Relaxed crystal structures

Zn3TeSe2 (Cc), relaxed in HSE06:
{"group": "Cc", "cell": {"a": 7.162, "b": 12.41, "c": 7.157, "beta": 109.38}, "sites": [["Zn", "4a", 0, 0.0826, 0], ["Zn", "4a", 0.0211, 0.2412, 0.5013], ["Zn", "4a", 0.0263, 0.4069, 0.0193], ["Te", "4a", 0.3908, 0.0852, 0.1311], ["Se", "4a", 0.3899, 0.2538, 0.6322], ["Se", "4a", 0.391, 0.4172, 0.1316]]}

Zn3TeSe2 (Imm2), relaxed in HSE06:
{"group": "Imm2", "cell": {"a": 4.142, "b": 12.418, "c": 5.834}, "sites": [["Te", "2a", 0, 0, 0], ["Se", "4d", 0, 0.3314, 0.0025], ["Zn", "2b", 0, 0.5, 0.7754], ["Zn", "4d", 0, 0.175, 0.7404]]}

MgZn2Se3 (Cc), relaxed in HSE06:
{"group": "Cc", "cell": {"a": 7.083, "b": 12.287, "c": 7.076, "beta": 109.36}, "sites": [["Mg", "4a", 0, 0.0854, 0], ["Zn", "4a", 0.0004, 0.2524, 0.5006], ["Zn", "4a", 0.0018, 0.4171, 0.0007], ["Se", "4a", 0.3705, 0.4117, 0.1172], ["Se", "4a", 0.3718, 0.2439, 0.6288], ["Se", "4a", 0.3848, 0.0825, 0.1294]]}

Zn2GeS4 (I-42m), relaxed in HSE06:
{"group": "I-42m", "cell": {"a": 5.509, "c": 10.004}, "sites": [["Zn", "4d", 0, 0.5, 0.25], ["Ge", "2a", 0, 0, 0], ["S", "8i", 0.2414, 0.2414, 0.1179]]}

Zn2GeS4 (I-4), relaxed in HSE06:
{"group": "I-4", "cell": {"a": 5.238, "c": 10.729}, "sites": [["Ge", "2a", 0, 0, 0], ["Zn", "2b", 0, 0, 0.5], ["Zn", "2c", 0, 0.5, 0.25], ["S", "8g", 0.2499, 0.2275, 0.1264]]}
